Relaxed structures: Pm-3m CsAu(110) on P63/mmc MoSe2(0001)

3 cells of CsAu(110) on 8 of MoSe2(0001), with [1-10] along [1-100]; the film is strained by +4.8% and −3.7% in the plane and −1.0% along its normal. The learned potential PET-MAD placed the film on the substrate, for up to three pairs of terminations. DFT then relaxed up to 6 Å on each side of the interface, with the rest of the substrate held and the rest of the film rigid, and the same atoms of each slab alone.

The strained slab of Pm-3m CsAu(110) alone (24 Au and 24 Cs atoms), relaxed in r2SCAN+rVV10:
48
Lattice="0 5.733 0 -13.2399 0 0 0 0 34.56" pbc="T T F"
Cs -9.487 0.535 6.907
Cs -5.073 0.539 6.903
Cs -0.66 0.536 6.902
Au -11.697 3.403 7.167
Au -7.281 3.407 7.17
Au -2.874 3.408 7.167
Au -11.701 0.526 9.844
Au -7.285 0.524 9.845
Au -2.876 0.525 9.842
Cs -9.491 3.393 9.978
Cs -5.076 3.391 9.981
Cs -0.663 3.393 9.978
Cs -9.489 0.535 12.859
Cs -5.075 0.535 12.859
Cs -0.662 0.535 12.859
Au -11.695 3.401 12.859
Au -7.282 3.401 12.859
Au -2.869 3.401 12.859
Au -11.695 0.535 15.806
Au -7.282 0.535 15.806
Au -2.869 0.535 15.806
Cs -9.489 3.401 15.806
Cs -5.075 3.401 15.806
Cs -0.662 3.401 15.806
Cs -9.489 0.535 18.753
Cs -5.075 0.535 18.753
Cs -0.662 0.535 18.753
Au -11.695 3.401 18.753
Au -7.282 3.401 18.753
Au -2.869 3.401 18.753
Au -11.695 0.535 21.7
Au -7.282 0.535 21.7
Au -2.869 0.535 21.7
Cs -9.489 3.401 21.7
Cs -5.075 3.401 21.7
Cs -0.662 3.401 21.7
Cs -9.491 0.536 24.579
Cs -5.078 0.536 24.579
Cs -0.664 0.536 24.579
Au -11.699 3.408 24.715
Au -7.285 3.408 24.715
Au -2.872 3.408 24.715
Au -11.696 0.535 27.378
Au -7.282 0.535 27.378
Au -2.869 0.535 27.378
Cs -9.485 3.401 27.658
Cs -5.072 3.401 27.658
Cs -0.658 3.401 27.658
